Relaxed point defects in GaN (P63mc)

Each is one defect in a periodic cell, named by the atoms that it adds and removes. Nearby atoms may have rearranged, and its site needn't be the most stable one. Unless it was free, the lattice is the bulk crystal's, which may come from another functional.

P in place of one Ga atom (Ga35N36P), loosely relaxed in r2SCAN:
72
Lattice="9.5494 0 0 4.7747 8.27 0 0 0 10.3669" pbc="T T T"
Ga 4.783 4.597 0.021
Ga 7.969 4.566 0.003
Ga 11.146 4.566 0
Ga 6.35 7.371 0.002
Ga 9.559 7.354 0.022
N 3.172 1.829 1.936
N 6.382 1.829 1.936
N 7.974 4.587 1.943
N 11.13 4.587 1.938
N 6.369 7.366 1.942
N 12.735 7.367 1.937
N 4.778 4.594 1.965
N 9.552 7.35 1.962
Ga 4.777 0.923 2.588
Ga 3.175 3.668 2.595
Ga 6.38 3.668 2.597
Ga 4.777 6.445 2.596
Ga 7.956 6.43 2.592
Ga 11.148 6.43 2.59
Ga 1.615 0.907 2.677
Ga 7.939 0.906 2.675
Ga 9.553 3.701 2.68
N 9.551 1.837 2.8
N 4.781 0.924 4.536
N 3.189 3.678 4.547
N 6.376 3.676 4.549
N 4.781 6.439 4.548
N 7.96 6.433 4.539
N 11.151 6.434 4.538
N 1.707 0.863 4.636
N 7.858 0.861 4.635
N 9.559 3.803 4.638
Ga 9.556 1.842 4.91
Ga 3.218 1.842 5.207
Ga 6.346 1.839 5.207
Ga 4.782 4.598 5.176
Ga 7.953 4.619 5.208
Ga 11.162 4.621 5.209
Ga 6.386 7.333 5.207
Ga 12.726 7.332 5.207
Ga 9.556 7.354 5.168
N 9.551 1.833 6.985
N 4.778 4.593 7.137
N 9.552 7.35 7.135
N 3.203 1.847 7.162
N 6.352 1.846 7.163
N 7.947 4.601 7.162
N 11.16 4.601 7.164
N 6.37 7.33 7.16
N 12.736 7.329 7.162
Ga 1.562 0.936 7.647
Ga 7.992 0.934 7.65
Ga 9.553 3.632 7.65
Ga 4.777 0.911 7.785
Ga 3.194 3.679 7.781
Ga 6.362 3.679 7.78
Ga 4.779 6.422 7.78
Ga 7.966 6.433 7.784
Ga 11.138 6.433 7.785
N 1.441 1.015 9.64
N 8.123 1.012 9.643
N 9.56 3.485 9.647
N 4.783 0.92 9.741
N 3.194 3.68 9.734
N 6.373 3.681 9.733
N 4.784 6.432 9.734
N 7.967 6.434 9.742
N 11.149 6.435 9.741
P 9.56 1.835 10.307
Ga 3.163 1.853 10.364
Ga 6.404 1.853 10.364
Ga 12.765 7.373 10.365

P in place of one Ga atom (Ga35N36P, charge +2), relaxed in HSE06:
72
Lattice="9.5494 0 0 4.7747 8.27 0 0 0 10.3669" pbc="T T T"
Ga 3.199 1.878 0.022
Ga 6.365 1.879 0.021
Ga 4.782 4.596 0.008
Ga 7.928 4.589 0.021
Ga 11.186 4.587 0.022
Ga 6.347 7.325 0.02
Ga 12.768 7.326 0.02
Ga 9.558 7.355 0.024
N 9.554 1.838 1.684
N 7.955 4.593 1.949
N 11.149 4.593 1.95
N 6.367 7.344 1.948
N 12.739 7.345 1.949
N 3.188 1.841 1.951
N 6.368 1.841 1.95
N 4.778 4.592 1.958
N 9.553 7.35 1.968
Ga 1.624 0.9 2.556
Ga 4.778 0.914 2.609
Ga 7.932 0.9 2.557
Ga 3.192 3.678 2.614
Ga 6.364 3.678 2.613
Ga 9.552 3.708 2.555
Ga 4.778 6.423 2.612
Ga 7.964 6.433 2.609
Ga 11.141 6.433 2.609
N 1.589 0.927 4.497
N 7.975 0.927 4.497
N 9.557 3.667 4.495
N 4.783 0.925 4.558
N 3.188 3.676 4.558
N 6.377 3.677 4.558
N 4.783 6.437 4.557
N 7.964 6.434 4.557
N 11.151 6.434 4.557
Ga 9.556 1.84 5.14
Ga 3.184 1.838 5.181
Ga 6.38 1.839 5.182
Ga 4.782 4.597 5.188
Ga 7.97 4.593 5.18
Ga 11.144 4.593 5.18
Ga 6.372 7.359 5.18
Ga 9.557 7.354 5.191
Ga 12.742 7.359 5.18
N 9.552 1.836 7.089
N 4.777 4.593 7.14
N 9.553 7.35 7.146
N 3.173 1.828 7.158
N 6.382 1.829 7.158
N 7.974 4.587 7.156
N 11.131 4.586 7.156
N 6.37 7.364 7.156
N 12.735 7.364 7.157
Ga 1.567 0.933 7.736
Ga 7.988 0.933 7.736
Ga 9.553 3.643 7.735
Ga 4.778 0.912 7.771
Ga 3.189 3.676 7.764
Ga 6.366 3.677 7.765
Ga 4.778 6.428 7.764
Ga 7.966 6.434 7.769
Ga 11.139 6.434 7.77
N 4.783 0.923 9.738
N 3.191 3.679 9.722
N 6.373 3.681 9.722
N 4.784 6.432 9.722
N 7.965 6.435 9.736
N 11.15 6.435 9.737
N 1.392 1.044 9.798
N 8.168 1.039 9.798
N 9.559 3.437 9.797
P 9.554 1.839 10.358

P in place of one Ga atom (Ga35N36P, charge +1, atomic moments summing to 0.6 μB), loosely relaxed in HSE06:
72
Lattice="9.5494 0 0 4.7747 8.27 0 0 0 10.3669" pbc="T T T"
P 9.556 1.843 0.006
Ga 3.201 1.873 0.029
Ga 6.364 1.869 0.027
Ga 4.782 4.596 0.016
Ga 7.93 4.591 0.028
Ga 11.181 4.59 0.028
Ga 6.351 7.325 0.028
Ga 12.759 7.329 0.026
Ga 9.557 7.354 0.027
N 9.555 1.836 1.701
N 3.189 1.842 1.962
N 6.37 1.842 1.961
N 4.779 4.592 1.966
N 7.957 4.592 1.96
N 11.15 4.592 1.961
N 6.367 7.345 1.959
N 12.741 7.346 1.96
N 9.554 7.351 1.973
Ga 1.627 0.899 2.572
Ga 4.78 0.913 2.614
Ga 7.93 0.899 2.573
Ga 3.194 3.678 2.62
Ga 6.364 3.678 2.62
Ga 9.554 3.709 2.57
Ga 4.779 6.422 2.619
Ga 7.967 6.433 2.613
Ga 11.141 6.434 2.613
N 1.588 0.926 4.514
N 7.974 0.926 4.515
N 9.556 3.665 4.512
N 4.782 0.924 4.562
N 3.189 3.677 4.567
N 6.375 3.677 4.567
N 4.782 6.435 4.565
N 7.963 6.433 4.562
N 11.151 6.432 4.562
Ga 3.186 1.839 5.191
Ga 6.377 1.84 5.191
Ga 9.556 1.84 5.16
Ga 4.782 4.596 5.198
Ga 7.968 4.593 5.19
Ga 11.146 4.593 5.189
Ga 6.372 7.356 5.19
Ga 9.557 7.354 5.192
Ga 12.742 7.356 5.189
N 9.552 1.837 7.108
N 9.553 7.351 7.143
N 3.173 1.83 7.165
N 6.383 1.83 7.165
N 4.778 4.594 7.15
N 7.974 4.588 7.164
N 11.133 4.588 7.162
N 6.369 7.366 7.165
N 12.737 7.365 7.163
Ga 1.571 0.933 7.757
Ga 4.778 0.91 7.779
Ga 7.984 0.931 7.759
Ga 9.554 3.648 7.754
Ga 3.19 3.677 7.776
Ga 6.367 3.677 7.776
Ga 4.778 6.427 7.778
Ga 7.968 6.437 7.777
Ga 11.138 6.437 7.778
N 4.78 0.92 9.74
N 3.19 3.679 9.731
N 6.373 3.678 9.731
N 4.781 6.433 9.733
N 7.965 6.436 9.739
N 11.145 6.434 9.739
N 1.388 1.044 9.814
N 8.171 1.039 9.814
N 9.558 3.437 9.809

P in place of one Ga atom (Ga35N36P), loosely relaxed in HSE06:
72
Lattice="9.5494 0 0 4.7747 8.27 0 0 0 10.3669" pbc="T T T"
Ga 4.783 4.597 0.025
Ga 7.967 4.567 0.001
Ga 6.35 7.371 0
Ga 9.558 7.354 0.026
N 3.173 1.83 1.936
N 6.38 1.83 1.936
N 7.972 4.587 1.942
N 11.133 4.587 1.938
N 6.369 7.364 1.941
N 12.736 7.364 1.937
N 4.778 4.594 1.969
N 9.552 7.35 1.967
Ga 4.777 0.922 2.591
Ga 3.176 3.669 2.598
Ga 6.38 3.668 2.599
Ga 4.778 6.444 2.599
Ga 7.957 6.429 2.594
Ga 11.148 6.429 2.592
Ga 1.614 0.907 2.671
Ga 7.94 0.906 2.669
Ga 9.553 3.7 2.673
N 9.55 1.837 2.786
N 4.781 0.925 4.541
N 7.96 6.432 4.542
N 11.152 6.433 4.542
N 1.707 0.862 4.63
N 7.858 0.861 4.629
N 3.19 3.678 4.551
N 6.376 3.675 4.552
N 9.559 3.802 4.631
N 4.781 6.439 4.551
Ga 9.556 1.841 4.899
Ga 3.215 1.84 5.209
Ga 6.348 1.838 5.21
Ga 4.783 4.598 5.178
Ga 7.955 4.617 5.209
Ga 11.16 4.619 5.21
Ga 6.386 7.335 5.208
Ga 12.726 7.334 5.209
Ga 9.556 7.353 5.17
N 9.55 1.834 6.976
N 4.778 4.593 7.141
N 9.552 7.349 7.138
N 3.201 1.845 7.166
N 6.353 1.845 7.167
N 7.948 4.601 7.165
N 11.158 4.6 7.167
N 6.37 7.332 7.162
N 12.736 7.332 7.166
Ga 1.556 0.939 7.645
Ga 7.997 0.938 7.648
Ga 9.552 3.628 7.648
Ga 4.777 0.912 7.786
Ga 3.193 3.678 7.782
Ga 6.364 3.678 7.781
Ga 4.779 6.424 7.782
Ga 7.965 6.433 7.785
Ga 11.14 6.433 7.786
N 1.444 1.015 9.639
N 8.12 1.01 9.642
N 9.56 3.49 9.645
N 4.783 0.919 9.744
N 3.195 3.681 9.736
N 6.372 3.681 9.736
N 4.784 6.431 9.737
N 7.968 6.435 9.744
N 11.148 6.435 9.744
P 9.559 1.836 10.283
Ga 3.163 1.855 10.364
Ga 6.402 1.854 10.364
Ga 11.148 4.566 10.366
Ga 12.766 7.372 10.364

Ru in place of one Ga atom (Ga35N36Ru, charge -1), loosely relaxed in r2SCAN:
72
Lattice="9.5494 0 0 4.7747 8.27 0 0 0 10.3669" pbc="T T T"
Ga 3.252 1.871 0.022
Ga 6.408 1.87 0.024
Ga 4.76 4.605 0.004
Ga 7.957 4.562 0.021
Ga 11.118 4.57 0.008
Ga 6.37 7.27 0.03
Ga 9.548 7.355 0.001
Ga 12.754 7.393 0.008
N 9.502 1.869 1.937
N 3.19 1.847 1.972
N 6.337 1.856 1.974
N 4.759 4.604 1.96
N 7.929 4.61 1.973
N 11.131 4.606 1.962
N 6.363 7.338 1.979
N 9.54 7.358 1.96
N 12.721 7.358 1.961
Ga 1.549 0.943 2.526
Ga 4.769 0.92 2.605
Ga 7.944 0.939 2.566
Ga 3.167 3.687 2.595
Ga 6.351 3.686 2.608
Ga 9.528 3.681 2.568
Ga 4.756 6.44 2.598
Ga 7.956 6.436 2.606
Ga 11.133 6.439 2.593
N 1.584 0.931 4.517
N 7.948 0.927 4.534
N 3.175 3.695 4.546
N 9.543 3.693 4.535
N 4.76 6.44 4.547
N 4.777 0.921 4.554
N 6.356 3.688 4.56
N 7.963 6.438 4.553
N 11.137 6.443 4.555
Ga 6.362 7.358 5.15
Ga 3.181 1.85 5.151
Ga 6.366 1.846 5.193
Ga 9.539 1.853 5.153
Ga 4.766 4.606 5.193
Ga 7.956 4.601 5.194
Ga 11.128 4.603 5.193
Ga 9.546 7.36 5.201
Ga 12.724 7.37 5.193
N 6.361 1.846 7.143
N 9.537 1.847 7.095
N 3.195 1.853 7.097
N 4.762 4.601 7.137
N 7.948 4.596 7.143
N 11.123 4.598 7.149
N 6.358 7.329 7.094
N 9.54 7.357 7.152
N 12.721 7.369 7.151
Ga 1.601 0.91 7.681
Ga 4.768 0.928 7.791
Ga 7.964 0.945 7.813
Ga 3.17 3.677 7.773
Ga 6.355 3.683 7.789
Ga 9.532 3.661 7.817
Ga 4.767 6.441 7.772
Ga 7.946 6.435 7.796
Ga 11.134 6.437 7.799
N 1.948 0.687 9.562
N 4.837 0.933 9.742
N 3.187 3.691 9.723
N 6.344 3.696 9.737
N 4.764 6.423 9.721
N 7.983 6.387 9.741
N 11.152 6.437 9.745
N 7.985 0.974 9.765
N 9.521 3.662 9.761
Ru 9.95 1.625 10.223

Ru in place of one Ga atom (Ga35N36Ru, charge +1), loosely relaxed in r2SCAN:
72
Lattice="9.5494 0 0 4.7747 8.27 0 0 0 10.3669" pbc="T T T"
Ga 3.221 1.864 0.017
Ga 6.335 1.862 0.016
Ga 4.783 4.601 -0.001
Ga 7.934 4.623 0.015
Ga 11.181 4.616 0.017
Ga 6.378 7.317 0.015
Ga 12.735 7.314 0.016
Ga 9.554 7.355 0.003
N 9.552 1.839 1.929
N 4.778 4.596 1.947
N 9.553 7.352 1.948
N 3.19 1.842 1.954
N 6.363 1.843 1.952
N 7.958 4.599 1.952
N 11.148 4.597 1.954
N 6.371 7.347 1.953
N 12.735 7.346 1.953
Ga 1.612 0.91 2.59
Ga 4.777 0.915 2.597
Ga 7.941 0.909 2.591
Ga 3.192 3.68 2.598
Ga 6.365 3.681 2.597
Ga 9.552 3.698 2.592
Ga 4.778 6.428 2.597
Ga 7.966 6.437 2.598
Ga 11.139 6.435 2.598
N 1.593 0.925 4.54
N 4.78 0.921 4.543
N 7.967 0.925 4.539
N 3.192 3.681 4.543
N 6.371 3.682 4.543
N 9.555 3.675 4.541
N 4.782 6.435 4.543
N 7.966 6.437 4.544
N 11.146 6.437 4.543
Ga 3.192 1.845 5.171
Ga 6.368 1.845 5.172
Ga 9.554 1.841 5.183
Ga 4.781 4.599 5.184
Ga 7.96 4.6 5.175
Ga 11.152 4.6 5.174
Ga 6.372 7.351 5.174
Ga 9.556 7.356 5.182
Ga 12.739 7.35 5.172
N 3.187 1.841 7.127
N 6.363 1.842 7.127
N 4.778 4.596 7.136
N 7.957 4.597 7.132
N 11.147 4.596 7.129
N 6.368 7.349 7.13
N 12.735 7.346 7.127
N 9.552 7.352 7.133
N 9.549 1.837 7.154
Ga 1.609 0.913 7.732
Ga 7.941 0.909 7.726
Ga 9.553 3.693 7.734
Ga 4.776 0.919 7.758
Ga 3.188 3.678 7.765
Ga 6.367 3.678 7.766
Ga 4.777 6.431 7.765
Ga 7.962 6.435 7.761
Ga 11.142 6.433 7.759
N 1.626 0.912 9.717
N 4.778 0.92 9.718
N 7.927 0.902 9.714
N 3.193 3.683 9.721
N 6.375 3.682 9.722
N 9.559 3.711 9.716
N 4.783 6.439 9.722
N 7.97 6.44 9.715
N 11.142 6.436 9.718
Ru 9.543 1.834 10.287

Ru in place of one Ga atom (Ga35N36Ru, charge +3, atomic moments summing to 1.8 μB), loosely relaxed in r2SCAN:
72
Lattice="9.5494 0 0 4.7747 8.27 0 0 0 10.3669" pbc="T T T"
Ga 3.258 1.888 0.03
Ga 6.307 1.884 0.029
Ga 4.786 4.6 0.01
Ga 7.898 4.636 0.029
Ga 11.223 4.631 0.03
Ga 6.375 7.274 0.03
Ga 12.743 7.274 0.03
Ga 9.558 7.354 0.017
N 9.552 1.834 1.845
N 3.191 1.841 1.952
N 6.366 1.842 1.952
N 4.778 4.593 1.953
N 7.957 4.594 1.951
N 11.15 4.592 1.952
N 6.37 7.344 1.951
N 12.738 7.341 1.953
N 9.554 7.35 1.956
Ga 1.667 0.875 2.614
Ga 4.778 0.906 2.614
Ga 7.887 0.874 2.617
Ga 3.197 3.68 2.618
Ga 6.361 3.681 2.617
Ga 9.552 3.754 2.615
Ga 4.779 6.419 2.616
Ga 7.972 6.436 2.614
Ga 11.134 6.435 2.614
N 1.592 0.924 4.536
N 7.969 0.923 4.537
N 9.555 3.672 4.537
N 4.782 0.921 4.551
N 3.191 3.679 4.554
N 6.372 3.679 4.554
N 4.782 6.435 4.554
N 7.964 6.435 4.553
N 11.148 6.435 4.551
Ga 3.197 1.847 5.177
Ga 6.365 1.847 5.179
Ga 9.555 1.839 5.165
Ga 4.781 4.598 5.189
Ga 7.955 4.6 5.181
Ga 11.157 4.601 5.178
Ga 6.371 7.344 5.18
Ga 12.741 7.343 5.179
Ga 9.556 7.354 5.188
N 3.187 1.839 7.141
N 6.366 1.839 7.143
N 9.551 1.834 7.138
N 4.778 4.593 7.139
N 7.961 4.594 7.147
N 11.146 4.593 7.142
N 6.37 7.35 7.146
N 12.736 7.346 7.143
N 9.553 7.35 7.137
Ga 1.605 0.914 7.68
Ga 7.947 0.91 7.679
Ga 9.555 3.684 7.679
Ga 4.777 0.911 7.754
Ga 3.194 3.679 7.76
Ga 6.363 3.679 7.76
Ga 4.778 6.423 7.761
Ga 7.969 6.436 7.758
Ga 11.137 6.435 7.754
N 4.78 0.914 9.719
N 7.988 0.938 9.748
N 1.563 0.959 9.749
N 9.569 3.626 9.745
N 3.196 3.682 9.717
N 6.376 3.679 9.719
N 4.785 6.437 9.72
N 7.977 6.44 9.717
N 11.141 6.436 9.719
Ru 9.547 1.834 10.325

Ru in place of one Ga atom (Ga35N36Ru, charge -3, atomic moments summing to 1.8 μB), loosely relaxed in r2SCAN:
72
Lattice="9.5494 0 0 4.7747 8.27 0 0 0 10.3669" pbc="T T T"
Ru 9.62 1.81 0.601
N 3.232 1.843 1.941
N 6.342 1.84 1.931
N 7.949 4.619 1.937
N 11.168 4.623 1.945
N 6.389 7.312 1.947
N 12.726 7.322 1.941
N 4.783 4.595 1.951
N 9.557 7.349 1.951
Ga 1.608 0.915 2.507
Ga 4.782 0.921 2.576
Ga 7.919 0.895 2.551
Ga 3.182 3.67 2.569
Ga 6.385 3.668 2.568
Ga 9.557 3.72 2.554
Ga 4.781 6.443 2.57
Ga 7.963 6.429 2.578
Ga 11.151 6.43 2.58
N 9.513 1.855 2.668
N 1.672 0.882 4.538
N 4.782 0.914 4.533
N 3.192 3.681 4.529
N 6.375 3.675 4.529
N 4.779 6.434 4.53
N 7.97 6.435 4.534
N 11.143 6.436 4.538
N 7.884 0.874 4.565
N 9.56 3.771 4.565
Ga 9.553 1.841 4.952
Ga 3.196 1.834 5.172
Ga 6.362 1.833 5.187
Ga 4.784 4.597 5.166
Ga 7.965 4.606 5.188
Ga 11.15 4.608 5.19
Ga 12.729 7.347 5.189
Ga 6.381 7.354 5.17
Ga 9.556 7.353 5.182
N 9.546 1.836 6.996
N 3.202 1.848 7.111
N 6.351 1.846 7.125
N 4.779 4.592 7.116
N 7.946 4.601 7.126
N 11.16 4.601 7.128
N 6.368 7.329 7.108
N 9.553 7.349 7.134
N 12.736 7.328 7.126
Ga 1.563 0.934 7.725
Ga 4.773 0.922 7.795
Ga 7.988 0.933 7.75
Ga 9.552 3.634 7.755
Ga 3.187 3.673 7.773
Ga 6.37 3.674 7.776
Ga 4.78 6.431 7.772
Ga 7.955 6.431 7.795
Ga 11.146 6.427 7.802
N 1.654 0.889 9.609
N 7.92 0.898 9.643
N 4.776 0.93 9.732
N 3.202 3.686 9.715
N 6.363 3.685 9.719
N 9.555 3.719 9.65
N 4.781 6.422 9.714
N 7.958 6.437 9.731
N 11.153 6.43 9.739
Ga 3.123 1.837 10.344
Ga 6.422 1.83 10.335
Ga 11.113 4.546 10.347
Ga 7.999 4.561 10.338
Ga 6.344 7.413 10.347
Ga 12.764 7.409 10.343
Ga 4.781 4.598 10.363
Ga 9.555 7.355 10.352

Ru in place of one Ga atom (Ga35N36Ru, charge -2, atomic moments summing to 0.9 μB), loosely relaxed in r2SCAN:
72
Lattice="9.5494 0 0 4.7747 8.27 0 0 0 10.3669" pbc="T T T"
Ru 9.551 1.668 0.507
N 3.199 1.833 1.927
N 6.352 1.835 1.927
N 7.953 4.614 1.94
N 11.151 4.611 1.938
N 9.553 7.35 1.946
N 12.725 7.318 1.947
N 4.778 4.587 1.95
N 6.381 7.318 1.955
N 9.55 1.917 2.488
Ga 1.614 0.894 2.564
Ga 4.776 0.922 2.565
Ga 7.936 0.893 2.561
Ga 3.175 3.668 2.568
Ga 6.38 3.668 2.569
Ga 9.55 3.774 2.625
Ga 4.778 6.431 2.575
Ga 7.961 6.43 2.578
Ga 11.145 6.429 2.576
N 1.644 0.899 4.548
N 4.783 0.92 4.526
N 7.923 0.899 4.546
N 3.188 3.68 4.527
N 6.376 3.678 4.529
N 4.78 6.433 4.531
N 7.967 6.439 4.534
N 11.146 6.441 4.534
N 9.558 3.758 4.589
Ga 9.558 1.855 5.045
Ga 3.197 1.839 5.176
Ga 6.368 1.838 5.178
Ga 4.782 4.595 5.167
Ga 7.958 4.614 5.199
Ga 11.157 4.615 5.2
Ga 6.377 7.352 5.175
Ga 9.556 7.355 5.178
Ga 12.735 7.353 5.177
N 9.553 1.846 7.028
N 3.199 1.843 7.117
N 6.362 1.84 7.121
N 4.779 4.588 7.117
N 7.948 4.602 7.135
N 11.159 4.602 7.136
N 6.367 7.336 7.113
N 9.553 7.348 7.13
N 12.738 7.338 7.117
Ga 1.566 0.932 7.731
Ga 7.996 0.933 7.736
Ga 4.778 0.919 7.776
Ga 9.552 3.649 7.775
Ga 3.187 3.673 7.776
Ga 6.371 3.673 7.775
Ga 4.779 6.428 7.767
Ga 7.955 6.434 7.793
Ga 11.149 6.433 7.791
N 1.61 0.905 9.633
N 7.967 0.906 9.645
N 4.786 0.926 9.721
N 3.196 3.682 9.72
N 6.369 3.683 9.72
N 9.553 3.687 9.685
N 4.784 6.413 9.709
N 7.956 6.445 9.732
N 11.158 6.441 9.732
Ga 3.142 1.833 10.33
Ga 6.423 1.836 10.332
Ga 7.998 4.571 10.339
Ga 11.113 4.564 10.339
Ga 4.782 4.591 10.363
Ga 6.337 7.402 10.355
Ga 9.556 7.352 10.352
Ga 12.776 7.392 10.351

Ru in place of one Ga atom (Ga35N36Ru, atomic moments summing to 0.9 μB), loosely relaxed in r2SCAN:
72
Lattice="9.5494 0 0 4.7747 8.27 0 0 0 10.3669" pbc="T T T"
Ga 3.215 1.827 0.012
Ga 6.374 1.852 0.012
Ga 4.767 4.587 0.001
Ga 7.929 4.627 0.02
Ga 11.15 4.625 0.014
Ga 6.381 7.304 0.019
Ga 12.749 7.345 0.012
N 9.56 1.847 1.941
N 3.191 1.834 1.96
N 6.369 1.839 1.959
N 4.771 4.589 1.952
N 7.949 4.602 1.965
N 11.145 4.602 1.961
N 6.368 7.339 1.964
N 12.738 7.35 1.96
N 9.552 7.351 1.951
Ga 1.594 0.913 2.583
Ga 4.782 0.914 2.594
Ga 7.967 0.923 2.583
Ga 3.182 3.673 2.595
Ga 6.363 3.676 2.597
Ga 9.547 3.683 2.584
Ga 4.775 6.425 2.596
Ga 7.965 6.435 2.6
Ga 11.143 6.438 2.595
N 1.594 0.922 4.547
N 4.782 0.919 4.545
N 7.973 0.927 4.548
N 3.188 3.677 4.545
N 6.366 3.679 4.546
N 9.554 3.677 4.547
N 4.779 6.428 4.545
N 7.968 6.437 4.546
N 11.146 6.437 4.546
Ga 3.191 1.84 5.178
Ga 6.372 1.842 5.178
Ga 9.561 1.845 5.2
Ga 4.776 4.594 5.19
Ga 7.958 4.598 5.177
Ga 11.148 4.598 5.18
Ga 6.371 7.347 5.174
Ga 9.556 7.354 5.188
Ga 12.741 7.352 5.177
N 3.191 1.834 7.129
N 6.368 1.839 7.129
N 4.769 4.587 7.141
N 7.945 4.597 7.123
N 11.146 4.598 7.131
N 6.365 7.332 7.12
N 9.552 7.349 7.138
N 12.737 7.346 7.128
N 9.562 1.841 7.179
Ga 1.622 0.887 7.762
Ga 4.781 0.917 7.773
Ga 7.949 0.91 7.759
Ga 3.176 3.668 7.777
Ga 6.365 3.674 7.776
Ga 9.542 3.711 7.768
Ga 4.776 6.425 7.775
Ga 7.958 6.429 7.777
Ga 11.146 6.434 7.774
N 1.705 0.807 9.704
N 4.799 0.921 9.726
N 7.929 0.896 9.714
N 3.172 3.666 9.732
N 6.363 3.681 9.729
N 9.516 3.823 9.713
N 4.78 6.421 9.728
N 7.972 6.437 9.721
N 11.155 6.448 9.726
Ru 9.612 1.865 10.251
Ga 9.554 7.352 10.365

Ru in place of one Ga atom (Ga35N36Ru, charge +2, atomic moments summing to 0.9 μB), loosely relaxed in r2SCAN:
72
Lattice="9.5494 0 0 4.7747 8.27 0 0 0 10.3669" pbc="T T T"
Ga 3.243 1.881 0.03
Ga 6.318 1.881 0.026
Ga 4.795 4.605 0.007
Ga 7.929 4.629 0.02
Ga 11.207 4.622 0.028
Ga 6.385 7.305 0.021
Ga 12.745 7.286 0.026
Ga 9.564 7.358 0.013
N 9.555 1.838 1.884
N 7.962 4.6 1.949
N 6.376 7.347 1.949
N 3.193 1.843 1.959
N 6.366 1.845 1.956
N 4.783 4.596 1.952
N 11.154 4.595 1.958
N 12.742 7.343 1.956
N 9.56 7.354 1.954
Ga 1.634 0.895 2.598
Ga 4.778 0.913 2.611
Ga 7.915 0.892 2.605
Ga 3.198 3.681 2.611
Ga 6.367 3.684 2.609
Ga 9.552 3.72 2.598
Ga 4.785 6.425 2.608
Ga 7.975 6.439 2.604
Ga 11.14 6.434 2.61
N 1.596 0.926 4.537
N 7.973 0.926 4.538
N 9.559 3.674 4.538
N 4.787 6.437 4.55
N 7.97 6.438 4.547
N 4.786 0.923 4.551
N 3.197 3.682 4.551
N 6.377 3.682 4.55
N 11.152 6.438 4.551
Ga 3.198 1.848 5.175
Ga 6.371 1.848 5.177
Ga 9.56 1.843 5.175
Ga 4.786 4.6 5.188
Ga 7.963 4.602 5.178
Ga 11.158 4.601 5.176
Ga 12.745 7.348 5.177
Ga 6.377 7.35 5.177
Ga 9.56 7.356 5.186
N 3.191 1.841 7.135
N 6.371 1.841 7.141
N 9.552 1.835 7.148
N 4.783 4.596 7.139
N 7.964 4.598 7.138
N 11.151 4.595 7.136
N 6.375 7.35 7.138
N 12.741 7.348 7.14
N 9.558 7.352 7.137
Ga 1.611 0.914 7.709
Ga 7.948 0.91 7.705
Ga 9.557 3.689 7.708
Ga 4.779 0.916 7.757
Ga 3.196 3.68 7.765
Ga 6.371 3.682 7.763
Ga 4.785 6.428 7.764
Ga 7.971 6.437 7.759
Ga 11.143 6.432 7.758
N 4.783 0.92 9.72
N 1.603 0.961 9.724
N 3.206 3.687 9.722
N 6.386 3.686 9.721
N 9.59 3.66 9.719
N 4.794 6.444 9.722
N 7.981 6.443 9.717
N 11.147 6.436 9.72
N 7.952 0.916 9.756
Ru 9.534 1.826 10.3

Ru in place of one Ga atom (Ga35N36Ru, charge +3, atomic moments summing to 1.8 μB), loosely relaxed in HSE06:
72
Lattice="9.5494 0 0 4.7747 8.27 0 0 0 10.3669" pbc="T T T"
Ga 3.25 1.886 0.033
Ga 6.313 1.883 0.033
Ga 4.785 4.599 0.006
Ga 7.901 4.631 0.031
Ga 11.217 4.625 0.032
Ga 6.372 7.279 0.031
Ga 12.745 7.279 0.032
Ga 9.556 7.353 0.022
N 9.551 1.836 1.809
N 3.188 1.842 1.955
N 6.367 1.842 1.956
N 4.779 4.594 1.95
N 7.957 4.593 1.952
N 11.149 4.591 1.954
N 6.368 7.346 1.952
N 9.553 7.35 1.961
N 12.739 7.344 1.954
Ga 1.665 0.876 2.61
Ga 4.778 0.908 2.614
Ga 7.888 0.875 2.613
Ga 3.198 3.681 2.617
Ga 6.36 3.682 2.617
Ga 9.552 3.755 2.611
Ga 4.78 6.419 2.616
Ga 7.97 6.436 2.613
Ga 11.136 6.435 2.613
N 1.596 0.923 4.531
N 7.966 0.922 4.533
N 9.556 3.675 4.532
N 4.782 0.921 4.552
N 3.193 3.68 4.553
N 6.374 3.68 4.554
N 4.784 6.434 4.553
N 7.967 6.436 4.551
N 11.148 6.435 4.551
Ga 9.556 1.839 5.148
Ga 3.199 1.849 5.178
Ga 6.364 1.849 5.179
Ga 4.782 4.598 5.19
Ga 7.955 4.602 5.179
Ga 11.159 4.6 5.178
Ga 6.373 7.343 5.178
Ga 12.743 7.341 5.177
Ga 9.557 7.354 5.191
N 3.186 1.837 7.144
N 6.367 1.838 7.145
N 9.549 1.834 7.127
N 4.779 4.594 7.141
N 7.962 4.593 7.148
N 11.145 4.592 7.144
N 12.736 7.347 7.144
N 6.37 7.351 7.146
N 9.553 7.35 7.143
Ga 1.602 0.915 7.672
Ga 7.95 0.911 7.673
Ga 9.554 3.681 7.672
Ga 4.777 0.911 7.758
Ga 3.194 3.679 7.76
Ga 6.364 3.679 7.762
Ga 4.779 6.425 7.762
Ga 7.969 6.435 7.76
Ga 11.138 6.433 7.759
N 4.78 0.917 9.728
N 3.192 3.679 9.722
N 6.379 3.678 9.724
N 4.785 6.44 9.725
N 7.972 6.438 9.724
N 11.143 6.434 9.727
N 1.534 0.975 9.754
N 8.015 0.953 9.754
N 9.568 3.593 9.751
Ru 9.547 1.833 10.324
